Relaxed crystal structures

CsAlMo2O8 (P-3m1), relaxed in PBE:
{"group": "P-3m1", "cell": {"a": 5.619, "c": 8.448}, "sites": [["Cs", "1a", 0, 0, 0], ["Al", "1b", 0, 0, 0.5], ["Mo", "2d", "1/3", "2/3", 0.3027], ["O", "2d", "1/3", "2/3", 0.097], ["O", "6i", 0.1587, 0.8413, 0.3675]]}

Cs2MoO4 (P-3m1), relaxed in PBE:
{"group": "P-3m1", "cell": {"a": 6.772, "c": 8.94}, "sites": [["Cs", "1a", 0, 0, 0], ["Cs", "1b", 0, 0, 0.5], ["Cs", "2d", "1/3", "2/3", 0.8089], ["Mo", "2d", "1/3", "2/3", 0.2939], ["O", "2d", "1/3", "2/3", 0.4915], ["O", "6i", 0.1901, 0.8099, 0.2255]]}

Cs2MoO4 (P63mc), relaxed in PBE:
{"group": "P6_3mc", "cell": {"a": 6.641, "c": 9.844}, "sites": [["Cs", "2a", 0, 0, 0.429], ["Cs", "2b", "1/3", "2/3", 0.6797], ["Mo", "2b", "1/3", "2/3", 0.2165], ["O", "2b", "1/3", "2/3", 0.397], ["O", "6c", 0.1862, 0.8138, 0.1592]]}

CsRbMoO4 (P63mc), relaxed in PBE:
{"group": "P6_3mc", "cell": {"a": 6.41, "c": 10.137}, "sites": [["Cs", "2a", 0, 0, 0.429], ["Rb", "2b", "1/3", "2/3", 0.6602], ["Mo", "2b", "1/3", "2/3", 0.2236], ["O", "2b", "1/3", "2/3", 0.3993], ["O", "6c", 0.1814, 0.8186, 0.1672]]}

Cs2MoO4 (Fddd), relaxed in PBE:
{"group": "Fddd", "origin": 2, "cell": {"a": 7.587, "b": 15.727, "c": 12.231}, "sites": [["Mo", "8a", 0.125, 0.125, 0.125], ["Cs", "16g", 0.125, 0.125, 0.4444], ["O", "32h", 0.9891, 0.0611, 0.2112]]}
